Relaxed structures from a DFT study of these cases:
- dicarbonyl(methylcyclopentadienyl)(nitrosyl)molybdenum adsorbed on bare Co(0001)
- the reaction Mo(MeCp)(CO)2(NO) → Mo(MeCp)(CO)(NO)* + CO* (Mo(MeCp)(CO)2(NO) = dicarbonyl(methylcyclopentadienyl)(nitrosyl)molybdenum) on bare Co(0001)
- the reaction Mo(MeCp)(CO)2(NO) → Mo(MeCp)(CO)2* + NO* (Mo(MeCp)(CO)2(NO) = dicarbonyl(methylcyclopentadienyl)(nitrosyl)molybdenum) on bare Co(0001)
- the reaction Mo(MeCp)(CO)2(NO) → O* + C8H7MoNO2* (Mo(MeCp)(CO)2(NO) = dicarbonyl(methylcyclopentadienyl)(nitrosyl)molybdenum) on bare Co(0001)
- the reaction Mo(MeCp)(CO)2(NO) → C8H6MoNO3* + H* (by C-H scission; Mo(MeCp)(CO)2(NO) = dicarbonyl(methylcyclopentadienyl)(nitrosyl)molybdenum) on bare Co(0001)

They can include metastable forms and reference structures, such as a clean host or a free molecule. Learned potentials proposed many of the starting structures, and made any amorphous part.

A slab (C8Co64H7MoNO3, net moment 113.6 μB), relaxed in r2SCAN+rVV10 with the first 32 atoms held:
84
Lattice="9.8533 0 0 -4.9267 8.5332 0 0 0 27.5" pbc="T T F"
Co 0 1.422 6
Co 2.463 1.422 6
Co 4.927 1.422 6
Co 7.39 1.422 6
Co -1.232 3.556 6
Co 1.232 3.556 6
Co 3.695 3.556 6
Co 6.158 3.556 6
Co -2.463 5.689 6
Co 0 5.689 6
Co 2.463 5.689 6
Co 4.927 5.689 6
Co -3.695 7.822 6
Co -1.232 7.822 6
Co 1.232 7.822 6
Co 3.695 7.822 6
Co 1.232 0.711 8.001
Co 3.695 0.711 8.001
Co 6.158 0.711 8.001
Co 8.622 0.711 8.001
Co 0 2.844 8.001
Co 2.463 2.844 8.001
Co 4.927 2.844 8.001
Co 7.39 2.844 8.001
Co -1.232 4.978 8.001
Co 1.232 4.978 8.001
Co 3.695 4.978 8.001
Co 6.158 4.978 8.001
Co -2.463 7.111 8.001
Co 0 7.111 8.001
Co 2.463 7.111 8.001
Co 4.927 7.111 8.001
Co 0.01 1.431 10.033
Co 4.905 1.424 10.04
Co -2.463 5.71 10.038
Co 1.235 7.828 10.034
Co 3.687 7.829 10.039
Co 2.467 1.432 10.13
Co 7.387 1.454 10.051
Co -1.25 3.559 10.065
Co 1.239 3.559 10.095
Co 3.677 3.579 10.059
Co 6.165 3.566 10.052
Co 0.008 5.687 10.051
Co 2.447 5.686 10.108
Co 4.908 5.698 10.052
Co -1.232 7.843 10.059
Co -3.696 7.856 10.072
Co 6.16 0.704 11.936
Co 8.613 0.702 11.935
Co 4.942 2.845 11.92
Co 6.151 5.012 11.942
Co 0.013 7.093 11.944
Co -0.06 2.823 11.988
Co -1.219 5.011 11.967
Co 3.729 5.012 12.046
Co -2.469 7.11 11.96
Co 2.45 7.146 11.98
Co 4.937 7.152 11.956
Co 1.191 0.75 12.13
Co 3.75 0.672 12.072
Co 7.333 2.849 12.073
Co 2.507 2.881 12.119
Co 1.207 4.965 12.125
N 2.234 1.508 13.499
C 2.339 4.501 13.606
C -0.833 3.093 13.674
O 3.249 0.835 13.988
O 7.875 3.117 14.111
O 3.28 5.162 14.083
Mo 1.119 2.973 14.319
H 4.277 2.102 15.793
H 4.283 3.872 15.885
H 1.878 0.803 16.22
H -0.69 1.626 16.289
C 1.538 1.826 16.29
C 0.185 2.257 16.319
C 2.392 2.968 16.303
C 3.882 2.963 16.333
C 0.186 3.68 16.334
C 1.537 4.111 16.313
H -0.689 4.312 16.319
H 1.877 5.135 16.287
H 4.234 2.907 17.367

A slab (C8Co64H7MoNO3, net moment 113.5 μB), relaxed in r2SCAN+rVV10 with the first 32 atoms held:
84
Lattice="9.8533 0 0 -4.9267 8.5332 0 0 0 27.5" pbc="T T F"
Co 0 1.422 6
Co 2.463 1.422 6
Co 4.927 1.422 6
Co 7.39 1.422 6
Co -1.232 3.556 6
Co 1.232 3.556 6
Co 3.695 3.556 6
Co 6.158 3.556 6
Co -2.463 5.689 6
Co 0 5.689 6
Co 2.463 5.689 6
Co 4.927 5.689 6
Co -3.695 7.822 6
Co -1.232 7.822 6
Co 1.232 7.822 6
Co 3.695 7.822 6
Co 1.232 0.711 8.001
Co 3.695 0.711 8.001
Co 6.158 0.711 8.001
Co 8.622 0.711 8.001
Co 0 2.844 8.001
Co 2.463 2.844 8.001
Co 4.927 2.844 8.001
Co 7.39 2.844 8.001
Co -1.232 4.978 8.001
Co 1.232 4.978 8.001
Co 3.695 4.978 8.001
Co 6.158 4.978 8.001
Co -2.463 7.111 8.001
Co 0 7.111 8.001
Co 2.463 7.111 8.001
Co 4.927 7.111 8.001
Co 2.452 1.418 10.048
Co 4.928 1.415 10.034
Co 6.158 3.536 10.016
Co 1.228 3.563 10.031
Co 3.708 3.563 10.045
Co 0.005 1.421 10.073
Co 7.397 1.42 10.05
Co -1.235 3.578 10.08
Co -2.454 5.683 10.084
Co -0.02 5.685 10.106
Co 2.464 5.681 10.059
Co 4.932 5.71 10.055
Co -3.696 7.833 10.102
Co -1.223 7.812 10.067
Co 1.228 7.808 10.053
Co 3.705 7.815 10.07
Co 3.71 0.737 11.941
Co 2.468 2.869 11.935
Co 6.125 4.897 11.95
Co 6.153 0.681 11.962
Co 8.597 0.706 11.962
Co 4.928 2.824 11.953
Co 7.379 2.829 11.999
Co 0.009 2.865 12.018
Co 1.249 4.981 11.978
Co 3.704 4.978 11.996
Co 2.455 7.111 11.972
Co 1.217 0.79 12.062
Co -2.443 7.128 12.062
Co -0.012 7.103 12.105
Co 4.937 7.097 12.093
Co -1.275 4.969 12.324
C -0.95 3.682 13.55
C -1.145 6.422 13.483
N -3.806 7.715 13.6
O 0.953 0.378 14.041
Mo -3.402 5.96 14.17
H 5.113 2.314 14.533
H 3.665 4.6 14.636
O -0.884 3.326 14.675
O -1.383 6.566 14.701
H 6.768 2.336 15.178
C 4.54 4.942 15.173
C 5.741 2.652 15.363
H 4.091 7.101 15.546
C 5.633 4.121 15.562
C 4.746 6.255 15.692
H 5.391 2.139 16.265
C 6.547 4.955 16.261
C 5.986 6.267 16.376
H -2.341 4.644 16.634
H -3.407 7.121 16.848

A slab (C8Co64H7MoNO3, net moment 114.5 μB), relaxed in r2SCAN+rVV10 with the first 32 atoms held:
84
Lattice="9.8533 0 0 -4.9267 8.5332 0 0 0 27.5" pbc="T T F"
Co 0 1.422 6
Co 2.463 1.422 6
Co 4.927 1.422 6
Co 7.39 1.422 6
Co -1.232 3.556 6
Co 1.232 3.556 6
Co 3.695 3.556 6
Co 6.158 3.556 6
Co -2.463 5.689 6
Co 0 5.689 6
Co 2.463 5.689 6
Co 4.927 5.689 6
Co -3.695 7.822 6
Co -1.232 7.822 6
Co 1.232 7.822 6
Co 3.695 7.822 6
Co 1.232 0.711 8.001
Co 3.695 0.711 8.001
Co 6.158 0.711 8.001
Co 8.622 0.711 8.001
Co 0 2.844 8.001
Co 2.463 2.844 8.001
Co 4.927 2.844 8.001
Co 7.39 2.844 8.001
Co -1.232 4.978 8.001
Co 1.232 4.978 8.001
Co 3.695 4.978 8.001
Co 6.158 4.978 8.001
Co -2.463 7.111 8.001
Co 0 7.111 8.001
Co 2.463 7.111 8.001
Co 4.927 7.111 8.001
Co 3.695 7.822 10.045
Co -0.004 1.443 10.072
Co 2.458 1.435 10.063
Co 4.922 1.425 10.061
Co 7.38 1.423 10.053
Co -1.224 3.549 10.081
Co 1.216 3.565 10.129
Co 3.681 3.552 10.065
Co 6.152 3.56 10.053
Co -2.466 5.689 10.051
Co 0.01 5.685 10.08
Co 2.445 5.682 10.073
Co 4.923 5.693 10.053
Co -3.7 7.823 10.053
Co -1.239 7.825 10.051
Co 1.227 7.831 10.054
Co 1.228 0.683 11.956
Co 3.693 0.711 11.978
Co 6.152 0.716 11.985
Co 8.613 0.704 11.962
Co 2.474 2.836 12.037
Co 4.925 2.845 11.981
Co 7.373 2.841 11.971
Co -1.256 4.99 11.964
Co 3.721 4.993 11.955
Co 6.155 4.979 11.982
Co -2.467 7.115 11.979
Co -0.006 7.126 11.969
Co 2.464 7.123 11.964
Co 4.918 7.116 11.988
Co -0.024 2.832 12.105
Co 1.245 5.008 12.102
H 2.276 2.877 13.942
C 1.341 3.483 13.974
H -0.173 1.856 14.423
C 0.058 2.912 14.377
C 1.329 4.876 14.407
H 2.189 5.531 14.442
H -0.792 7.059 14.564
C -0.708 3.966 14.987
C 0.049 5.16 15.013
H -1.725 3.864 15.338
C -0.415 6.508 15.439
H 0.395 7.097 15.869
H -1.227 6.44 16.163
Mo 1.139 3.57 16.409
C 2.78 2.484 16.687
O 3.717 1.83 16.811
C 1.871 4.958 17.602
N 0.315 2.756 17.798
O 2.264 5.809 18.265
O -0.272 2.252 18.671

A slab (C8Co64H7MoNO3, net moment 113.6 μB), relaxed in r2SCAN+rVV10 with the first 32 atoms held:
84
Lattice="9.8533 0 0 -4.9267 8.5332 0 0 0 27.5" pbc="T T F"
Co 0 1.422 6
Co 2.463 1.422 6
Co 4.927 1.422 6
Co 7.39 1.422 6
Co -1.232 3.556 6
Co 1.232 3.556 6
Co 3.695 3.556 6
Co 6.158 3.556 6
Co -2.463 5.689 6
Co 0 5.689 6
Co 2.463 5.689 6
Co 4.927 5.689 6
Co -3.695 7.822 6
Co -1.232 7.822 6
Co 1.232 7.822 6
Co 3.695 7.822 6
Co 1.232 0.711 8.001
Co 3.695 0.711 8.001
Co 6.158 0.711 8.001
Co 8.622 0.711 8.001
Co 0 2.844 8.001
Co 2.463 2.844 8.001
Co 4.927 2.844 8.001
Co 7.39 2.844 8.001
Co -1.232 4.978 8.001
Co 1.232 4.978 8.001
Co 3.695 4.978 8.001
Co 6.158 4.978 8.001
Co -2.463 7.111 8.001
Co 0 7.111 8.001
Co 2.463 7.111 8.001
Co 4.927 7.111 8.001
Co 2.475 1.412 10.044
Co 7.365 1.423 10.045
Co 1.204 3.552 10.04
Co 3.693 3.57 10.041
Co 6.164 3.557 10.023
Co 0 5.698 9.999
Co -3.712 7.81 10.024
Co 3.693 7.814 10.043
Co -0.01 1.433 10.051
Co 4.901 1.412 10.054
Co -1.238 3.542 10.086
Co -2.473 5.701 10.067
Co 2.485 5.672 10.071
Co 4.931 5.67 10.137
Co -1.232 7.831 10.128
Co 1.206 7.8 10.063
Co 1.224 0.728 11.918
Co 6.141 0.697 11.946
Co 8.604 0.678 11.926
Co 2.468 2.88 11.944
Co 4.937 2.87 11.927
Co 1.233 4.975 11.935
Co 7.384 2.781 12.049
Co -1.167 4.99 11.952
Co -2.523 7.146 12.042
Co 2.406 7.116 11.95
Co 4.889 7.14 12.037
Co 3.69 0.809 12.125
Co 0.025 2.792 12.09
Co 6.23 4.915 12.071
Co 3.678 4.986 12.14
Co -0.041 7.056 12.13
C -1.576 4.1 13.525
N -1.291 7.481 13.504
C 5.721 5.915 13.562
O -1.242 2.922 13.841
O 4.511 6.104 13.881
O 3.731 0.168 13.996
Mo -2.22 5.857 14.288
H 6.776 2.673 15.687
H 5.256 3.573 15.733
C 6.224 3.447 16.22
H -0.737 4.079 16.218
C 6.984 4.731 16.244
H 5.372 6.274 16.244
C -1.451 4.887 16.263
C -3.427 6.046 16.274
C -1.146 6.273 16.305
H -0.158 6.71 16.28
C -2.374 6.992 16.317
H -2.476 8.066 16.284
H 6.045 3.094 17.24

A slab (C8Co64H7MoNO3, net moment 114.6 μB), relaxed in r2SCAN+rVV10 with the first 32 atoms held:
84
Lattice="9.8533 0 0 -4.9267 8.5332 0 0 0 27.5" pbc="T T F"
Co 0 1.422 6
Co 2.463 1.422 6
Co 4.927 1.422 6
Co 7.39 1.422 6
Co -1.232 3.556 6
Co 1.232 3.556 6
Co 3.695 3.556 6
Co 6.158 3.556 6
Co -2.463 5.689 6
Co 0 5.689 6
Co 2.463 5.689 6
Co 4.927 5.689 6
Co -3.695 7.822 6
Co -1.232 7.822 6
Co 1.232 7.822 6
Co 3.695 7.822 6
Co 1.232 0.711 8.001
Co 3.695 0.711 8.001
Co 6.158 0.711 8.001
Co 8.622 0.711 8.001
Co 0 2.844 8.001
Co 2.463 2.844 8.001
Co 4.927 2.844 8.001
Co 7.39 2.844 8.001
Co -1.232 4.978 8.001
Co 1.232 4.978 8.001
Co 3.695 4.978 8.001
Co 6.158 4.978 8.001
Co -2.463 7.111 8.001
Co 0 7.111 8.001
Co 2.463 7.111 8.001
Co 4.927 7.111 8.001
Co -1.242 3.554 10.049
Co 1.226 3.56 10.048
Co 3.696 3.558 10.05
Co -0.003 5.688 10.048
Co 1.232 7.829 10.049
Co 0.01 1.414 10.069
Co 2.453 1.42 10.093
Co 4.911 1.418 10.067
Co 7.386 1.427 10.058
Co 6.156 3.556 10.059
Co -2.469 5.708 10.07
Co 2.459 5.691 10.062
Co 4.924 5.692 10.053
Co -3.687 7.829 10.112
Co -1.241 7.823 10.091
Co 3.693 7.825 10.052
Co 3.69 0.716 12.031
Co 6.154 0.715 11.983
Co 8.61 0.717 11.97
Co 4.923 2.845 11.983
Co 7.384 2.845 11.99
Co -0.009 2.853 11.962
Co 2.462 2.888 11.96
Co -1.231 4.97 11.966
Co 1.228 4.98 11.984
Co 3.69 4.978 11.979
Co 6.155 4.973 11.971
Co 0.038 7.096 11.956
Co 2.459 7.113 11.981
Co 4.894 7.097 11.974
Co 1.213 0.722 12.085
Co -2.45 7.097 12.081
C 2.594 0.075 14.017
H 3.524 0.683 13.954
C 1.309 0.638 14.415
H 1.053 1.689 14.422
H -1.483 6.554 14.45
C -2.336 7.219 14.451
H 5.426 5.006 14.621
C -3.617 6.926 15.038
C -4.378 8.114 15.016
H 4.459 8.21 15.373
C 5.787 5.58 15.487
H 6.604 5.011 15.934
H 4.969 5.649 16.204
Mo 2.438 0.021 16.421
N 3.749 1.203 16.846
O 4.587 1.991 17.048
C -1.783 7.213 17.684
C 1.288 0.695 17.874
O -1.372 6.406 18.39
O 0.594 1.076 18.705

A slab (C8Co64H7MoNO3, net moment 113.5 μB), relaxed in r2SCAN+rVV10 with the first 32 atoms held:
84
Lattice="9.8533 0 0 -4.9267 8.5332 0 0 0 27.5" pbc="T T F"
Co 0 1.422 6
Co 2.463 1.422 6
Co 4.927 1.422 6
Co 7.39 1.422 6
Co -1.232 3.556 6
Co 1.232 3.556 6
Co 3.695 3.556 6
Co 6.158 3.556 6
Co -2.463 5.689 6
Co 0 5.689 6
Co 2.463 5.689 6
Co 4.927 5.689 6
Co -3.695 7.822 6
Co -1.232 7.822 6
Co 1.232 7.822 6
Co 3.695 7.822 6
Co 1.232 0.711 8.001
Co 3.695 0.711 8.001
Co 6.158 0.711 8.001
Co 8.622 0.711 8.001
Co 0 2.844 8.001
Co 2.463 2.844 8.001
Co 4.927 2.844 8.001
Co 7.39 2.844 8.001
Co -1.232 4.978 8.001
Co 1.232 4.978 8.001
Co 3.695 4.978 8.001
Co 6.158 4.978 8.001
Co -2.463 7.111 8.001
Co 0 7.111 8.001
Co 2.463 7.111 8.001
Co 4.927 7.111 8.001
Co -2.471 5.692 10.046
Co 0.005 5.682 10.05
Co 2.458 5.69 10.047
Co 4.92 5.687 10.046
Co 1.227 7.828 10.034
Co 0.007 1.43 10.091
Co 2.449 1.413 10.106
Co 4.917 1.412 10.055
Co 7.401 1.42 10.071
Co 3.677 3.536 10.067
Co 6.153 3.541 10.055
Co -1.239 3.554 10.05
Co 1.243 3.567 10.071
Co -3.705 7.819 10.057
Co -1.243 7.833 10.054
Co 3.711 7.842 10.072
Co -1.252 5.008 11.948
Co 3.699 4.954 11.942
Co 0.001 7.145 11.949
Co 2.435 7.143 11.933
Co 6.158 0.731 11.967
Co 4.92 2.824 11.971
Co 7.406 2.836 12.002
Co -0.031 2.898 12.003
Co 6.167 4.952 11.958
Co 1.238 5.065 12.04
Co 4.909 7.044 12.003
Co -2.431 7.106 11.975
Co 1.212 0.63 12.106
Co 3.709 0.718 12.118
Co 8.621 0.728 12.112
Co 2.453 2.817 12.115
C 2.465 0.78 13.487
N 1.161 3.336 13.487
C 4.779 8.412 13.562
O 1.276 4.57 13.937
O 4.755 7.264 14.045
Mo 0.201 1.754 14.305
H 6.703 0.187 14.748
O 2.236 0.918 14.69
H 7.224 2.885 14.837
C 8.09 2.52 15.373
H -0.499 4.344 15.593
H 2.861 7.625 15.62
C 7.3 0.065 15.656
C 8.285 1.172 15.801
C -0.661 3.298 15.809
H 6.615 0.079 16.507
C -0.315 1.122 16.465
C 0.25 2.439 16.476
H 0.141 0.229 16.866
H 1.203 2.722 16.896

A slab (C8Co64H7MoNO3, net moment 113.4 μB), relaxed in r2SCAN+rVV10 with the first 32 atoms held:
84
Lattice="9.8533 0 0 -4.9267 8.5332 0 0 0 27.5" pbc="T T F"
Co 0 1.422 6
Co 2.463 1.422 6
Co 4.927 1.422 6
Co 7.39 1.422 6
Co -1.232 3.556 6
Co 1.232 3.556 6
Co 3.695 3.556 6
Co 6.158 3.556 6
Co -2.463 5.689 6
Co 0 5.689 6
Co 2.463 5.689 6
Co 4.927 5.689 6
Co -3.695 7.822 6
Co -1.232 7.822 6
Co 1.232 7.822 6
Co 3.695 7.822 6
Co 1.232 0.711 8.001
Co 3.695 0.711 8.001
Co 6.158 0.711 8.001
Co 8.622 0.711 8.001
Co 0 2.844 8.001
Co 2.463 2.844 8.001
Co 4.927 2.844 8.001
Co 7.39 2.844 8.001
Co -1.232 4.978 8.001
Co 1.232 4.978 8.001
Co 3.695 4.978 8.001
Co 6.158 4.978 8.001
Co -2.463 7.111 8.001
Co 0 7.111 8.001
Co 2.463 7.111 8.001
Co 4.927 7.111 8.001
Co 2.45 1.424 10.037
Co 7.388 1.424 10.041
Co 6.136 3.526 10.026
Co -2.436 5.695 10.019
Co -1.238 7.836 10.032
Co -0.007 1.437 10.053
Co 4.915 1.433 10.061
Co -1.237 3.575 10.088
Co 1.223 3.564 10.06
Co 3.705 3.559 10.059
Co -0.011 5.693 10.064
Co 2.446 5.708 10.082
Co 4.922 5.707 10.055
Co -3.715 7.806 10.066
Co 1.242 7.827 10.055
Co 3.693 7.81 10.114
Co 2.477 2.831 11.949
Co 6.231 4.945 11.898
Co -0.022 7.142 11.944
Co 1.23 0.677 11.965
Co 3.687 0.72 11.956
Co 6.135 0.742 11.958
Co 8.638 0.731 11.967
Co 7.381 2.817 11.978
Co 1.219 4.951 12.032
Co 3.674 4.971 11.981
Co -2.457 7.112 12.024
Co 0.008 2.832 12.054
Co 4.927 2.909 12.12
Co 2.402 7.143 12.094
Co -1.197 4.981 12.211
Co 4.91 7.082 12.152
C -2.548 5.603 13.33
C -0.095 4.301 13.493
N 3.925 6.12 13.649
O 2.832 6.709 14.019
Mo 5.144 4.756 14.155
H 4.451 1.822 14.642
O 0.153 4.173 14.646
O -2.833 5.675 14.554
H 7.146 1.926 15.046
H 2.451 3.614 14.972
C 4.515 2.761 15.174
C 3.453 3.691 15.368
C 5.67 3.253 15.85
C 7.013 2.606 15.891
H 7.816 3.344 15.871
C 3.94 4.746 16.186
C 5.296 4.486 16.473
H 3.381 5.627 16.463
H 7.118 2.02 16.809
H 5.97 5.137 17.011

A slab (C8Co64H7MoNO3, net moment 113.8 μB), relaxed in r2SCAN+rVV10 with the first 32 atoms held:
84
Lattice="9.8533 0 0 -4.9267 8.5332 0 0 0 27.5" pbc="T T F"
Co 0 1.422 6
Co 2.463 1.422 6
Co 4.927 1.422 6
Co 7.39 1.422 6
Co -1.232 3.556 6
Co 1.232 3.556 6
Co 3.695 3.556 6
Co 6.158 3.556 6
Co -2.463 5.689 6
Co 0 5.689 6
Co 2.463 5.689 6
Co 4.927 5.689 6
Co -3.695 7.822 6
Co -1.232 7.822 6
Co 1.232 7.822 6
Co 3.695 7.822 6
Co 1.232 0.711 8.001
Co 3.695 0.711 8.001
Co 6.158 0.711 8.001
Co 8.622 0.711 8.001
Co 0 2.844 8.001
Co 2.463 2.844 8.001
Co 4.927 2.844 8.001
Co 7.39 2.844 8.001
Co -1.232 4.978 8.001
Co 1.232 4.978 8.001
Co 3.695 4.978 8.001
Co 6.158 4.978 8.001
Co -2.463 7.111 8.001
Co 0 7.111 8.001
Co 2.463 7.111 8.001
Co 4.927 7.111 8.001
Co 0.024 1.418 10.044
Co 1.257 3.573 10.036
Co -2.481 5.687 10.039
Co 0.007 5.676 10.031
Co 4.925 5.677 10.044
Co -3.703 7.814 10.045
Co 1.228 7.831 10.023
Co 3.708 7.837 10.045
Co 2.456 1.411 10.11
Co 4.909 1.415 10.064
Co 7.396 1.448 10.094
Co -1.276 3.536 10.054
Co 3.688 3.537 10.071
Co 6.169 3.526 10.1
Co 2.466 5.69 10.052
Co -1.245 7.834 10.053
Co -0.007 2.911 11.906
Co -1.265 4.995 11.918
Co -0.016 7.142 11.935
Co 2.436 7.146 11.914
Co 6.141 0.735 11.957
Co 8.637 0.727 12.031
Co 4.922 2.815 12.027
Co 6.174 4.935 11.999
Co 3.697 4.962 11.971
Co 1.237 5.065 12.02
Co -2.44 7.086 11.959
Co 4.91 7.067 11.982
Co 1.216 0.622 12.113
Co 2.453 2.814 12.116
Co 3.678 0.712 12.155
Co 7.41 2.788 12.4
H 4.905 4.247 12.972
C 2.404 0.862 13.535
N 1.192 3.384 13.467
C 4.764 8.439 13.54
O 1.301 4.613 13.92
O 4.719 7.309 14.046
H 1.773 8.488 14.12
Mo 0.037 1.863 14.162
C 7.729 2.609 14.359
H -1.051 4.565 14.596
O 2.154 1.032 14.721
C -1.248 3.571 14.978
C 6.974 0.213 15.152
C 7.816 1.435 15.212
H 2.543 7.88 15.591
H 6.038 0.398 15.688
C -0.567 2.996 16.083
C 8.791 1.668 16.219
H 0.173 3.477 16.705
H 9.097 0.948 16.965

A slab (C8Co64H7MoNO3, net moment 114.2 μB), relaxed in r2SCAN+rVV10 with the first 32 atoms held:
84
Lattice="9.8533 0 0 -4.9267 8.5332 0 0 0 27.5" pbc="T T F"
Co 0 1.422 6
Co 2.463 1.422 6
Co 4.927 1.422 6
Co 7.39 1.422 6
Co -1.232 3.556 6
Co 1.232 3.556 6
Co 3.695 3.556 6
Co 6.158 3.556 6
Co -2.463 5.689 6
Co 0 5.689 6
Co 2.463 5.689 6
Co 4.927 5.689 6
Co -3.695 7.822 6
Co -1.232 7.822 6
Co 1.232 7.822 6
Co 3.695 7.822 6
Co 1.232 0.711 8.001
Co 3.695 0.711 8.001
Co 6.158 0.711 8.001
Co 8.622 0.711 8.001
Co 0 2.844 8.001
Co 2.463 2.844 8.001
Co 4.927 2.844 8.001
Co 7.39 2.844 8.001
Co -1.232 4.978 8.001
Co 1.232 4.978 8.001
Co 3.695 4.978 8.001
Co 6.158 4.978 8.001
Co -2.463 7.111 8.001
Co 0 7.111 8.001
Co 2.463 7.111 8.001
Co 4.927 7.111 8.001
Co 0 1.411 10.029
Co 2.456 1.425 10.048
Co 3.693 3.548 10.036
Co 6.166 3.546 10.02
Co 1.229 3.553 10.044
Co 2.445 5.693 10.035
Co 4.907 5.716 10.039
Co 1.219 7.816 10.048
Co 4.919 1.418 10.055
Co 7.393 1.432 10.052
Co -1.242 3.554 10.086
Co -2.455 5.694 10.068
Co -0.019 5.693 10.068
Co -3.692 7.818 10.122
Co -1.239 7.828 10.084
Co 3.704 7.814 10.063
Co 4.958 2.846 11.948
Co 6.095 4.934 11.92
Co 3.641 4.976 11.925
Co 1.179 0.721 12.036
Co 3.741 0.692 12.036
Co 6.173 0.695 11.957
Co 8.607 0.697 11.96
Co -0.015 2.823 11.994
Co 2.468 2.887 12.025
Co 1.256 4.972 11.96
Co 2.462 7.129 11.975
Co 7.365 2.869 12.118
Co -1.194 4.981 12.135
Co -2.458 7.064 12.131
Co 0.001 7.106 12.084
Co 4.934 7.1 12.15
O 2.469 1.443 13.186
N 6.143 6.221 13.28
C -1.072 3.504 13.386
C -0.957 6.296 13.48
Mo 7.036 4.759 14.283
H 4.506 2.863 14.442
O -0.984 3.59 14.629
O -1.233 6.272 14.681
H 6.568 1.129 14.855
H 4.175 5.488 14.918
C 5.15 3.492 15.046
C 4.941 4.86 15.347
C 6.835 1.661 15.771
C 6.301 3.049 15.755
H 7.919 1.651 15.874
C 5.948 5.283 16.254
C 6.791 4.166 16.499
H 6.402 1.114 16.614
H 6.071 6.281 16.646
H -2.166 4.165 17.1

A slab (C8Co64H7MoNO3, net moment 112.1 μB), relaxed in r2SCAN+rVV10 with the first 32 atoms held:
84
Lattice="9.8533 0 0 -4.9267 8.5332 0 0 0 27.5" pbc="T T F"
Co 0 1.422 6
Co 2.463 1.422 6
Co 4.927 1.422 6
Co 7.39 1.422 6
Co -1.232 3.556 6
Co 1.232 3.556 6
Co 3.695 3.556 6
Co 6.158 3.556 6
Co -2.463 5.689 6
Co 0 5.689 6
Co 2.463 5.689 6
Co 4.927 5.689 6
Co -3.695 7.822 6
Co -1.232 7.822 6
Co 1.232 7.822 6
Co 3.695 7.822 6
Co 1.232 0.711 8.001
Co 3.695 0.711 8.001
Co 6.158 0.711 8.001
Co 8.622 0.711 8.001
Co 0 2.844 8.001
Co 2.463 2.844 8.001
Co 4.927 2.844 8.001
Co 7.39 2.844 8.001
Co -1.232 4.978 8.001
Co 1.232 4.978 8.001
Co 3.695 4.978 8.001
Co 6.158 4.978 8.001
Co -2.463 7.111 8.001
Co 0 7.111 8.001
Co 2.463 7.111 8.001
Co 4.927 7.111 8.001
Co 4.919 1.417 10.039
Co -1.265 3.559 10.022
Co 1.247 3.551 10.015
Co -2.479 5.692 10.039
Co 0.001 5.684 10.044
Co -1.244 7.827 10.043
Co 1.23 7.812 10.043
Co 0.005 1.421 10.059
Co 2.46 1.411 10.085
Co 7.403 1.419 10.065
Co 6.15 3.54 10.06
Co 3.692 3.552 10.055
Co 2.456 5.686 10.072
Co 4.908 5.704 10.066
Co -3.714 7.818 10.064
Co 3.7 7.816 10.105
Co -0.031 2.924 11.915
Co 6.144 4.961 11.95
Co -0.028 7.13 11.948
Co 6.159 0.712 11.95
Co 4.923 2.84 11.965
Co 7.412 2.834 12.004
Co 2.445 2.855 12.015
Co -1.232 5 11.952
Co 3.699 4.954 12.044
Co -2.438 7.093 11.95
Co 1.219 0.686 12.097
Co 3.723 0.714 12.076
Co 8.61 0.707 12.064
Co 1.193 4.954 12.058
Co 2.406 7.137 12.058
Co 4.943 7.082 12.053
C 2.509 1.369 13.338
N 2.44 5.67 13.256
C -0.001 0.006 13.689
Mo 0.193 1.93 14.09
O 4.857 7.382 14.113
O 2.31 1.658 14.537
O 2.419 5.674 14.473
H 7.239 3.227 14.554
H 6.678 0.557 14.802
C 8.126 2.913 15.09
H -0.472 4.761 15.105
C -0.617 3.736 15.416
C 7.339 0.504 15.671
C 8.326 1.619 15.66
H 2.898 8.062 15.671
C 0.294 2.954 16.162
C -0.264 1.648 16.321
H 1.263 3.278 16.511
H 6.716 0.578 16.567
H 0.189 0.815 16.838

A slab (C8Co64H7MoNO3, net moment 113.7 μB), relaxed in r2SCAN+rVV10 with the first 32 atoms held:
84
Lattice="9.8533 0 0 -4.9267 8.5332 0 0 0 27.5" pbc="T T F"
Co 0 1.422 6
Co 2.463 1.422 6
Co 4.927 1.422 6
Co 7.39 1.422 6
Co -1.232 3.556 6
Co 1.232 3.556 6
Co 3.695 3.556 6
Co 6.158 3.556 6
Co -2.463 5.689 6
Co 0 5.689 6
Co 2.463 5.689 6
Co 4.927 5.689 6
Co -3.695 7.822 6
Co -1.232 7.822 6
Co 1.232 7.822 6
Co 3.695 7.822 6
Co 1.232 0.711 8.001
Co 3.695 0.711 8.001
Co 6.158 0.711 8.001
Co 8.622 0.711 8.001
Co 0 2.844 8.001
Co 2.463 2.844 8.001
Co 4.927 2.844 8.001
Co 7.39 2.844 8.001
Co -1.232 4.978 8.001
Co 1.232 4.978 8.001
Co 3.695 4.978 8.001
Co 6.158 4.978 8.001
Co -2.463 7.111 8.001
Co 0 7.111 8.001
Co 2.463 7.111 8.001
Co 4.927 7.111 8.001
Co 1.253 3.549 10.02
Co -1.272 3.571 10.003
Co 6.137 3.553 10.046
Co -2.475 5.694 10.049
Co -0.014 5.684 10.046
Co 2.454 5.694 10.046
Co 1.226 7.821 10.045
Co 0.014 1.412 10.066
Co 2.464 1.418 10.125
Co 4.91 1.416 10.072
Co 7.396 1.422 10.055
Co 3.675 3.544 10.075
Co 4.911 5.704 10.064
Co -3.699 7.809 10.098
Co -1.253 7.843 10.068
Co 3.699 7.835 10.099
Co -0.068 2.939 11.879
Co 6.196 0.721 11.955
Co 7.391 2.85 11.976
Co 4.936 2.859 11.97
Co -1.227 4.974 11.986
Co 1.223 4.98 11.97
Co 3.671 4.959 11.96
Co 6.132 4.978 11.959
Co -2.42 7.053 12.046
Co 0.019 7.111 11.962
Co 2.43 7.099 11.975
Co 1.256 0.648 12.107
Co 3.773 0.712 12.102
Co 8.627 0.752 12.08
Co 2.402 2.872 12.101
Co 4.889 7.085 12.073
C 9.656 0.082 13.625
N 2.274 1.649 13.57
C -2.146 6.735 13.743
Mo 0.401 2.002 14.022
O 3.375 1.18 14.051
O 4.608 7.505 14.151
O -1.997 6.545 14.874
H 6.778 1.542 15.116
H -1.727 3.951 15.144
C -0.941 3.299 15.492
H 0.844 4.635 15.482
H 7.646 0.099 15.661
C 0.415 3.665 15.691
C -1.093 1.924 15.84
C 7.48 1.159 15.86
C 1.112 2.524 16.175
C 0.188 1.452 16.269
H 2.17 2.466 16.383
H 0.409 0.441 16.578
H 7.011 1.248 16.844
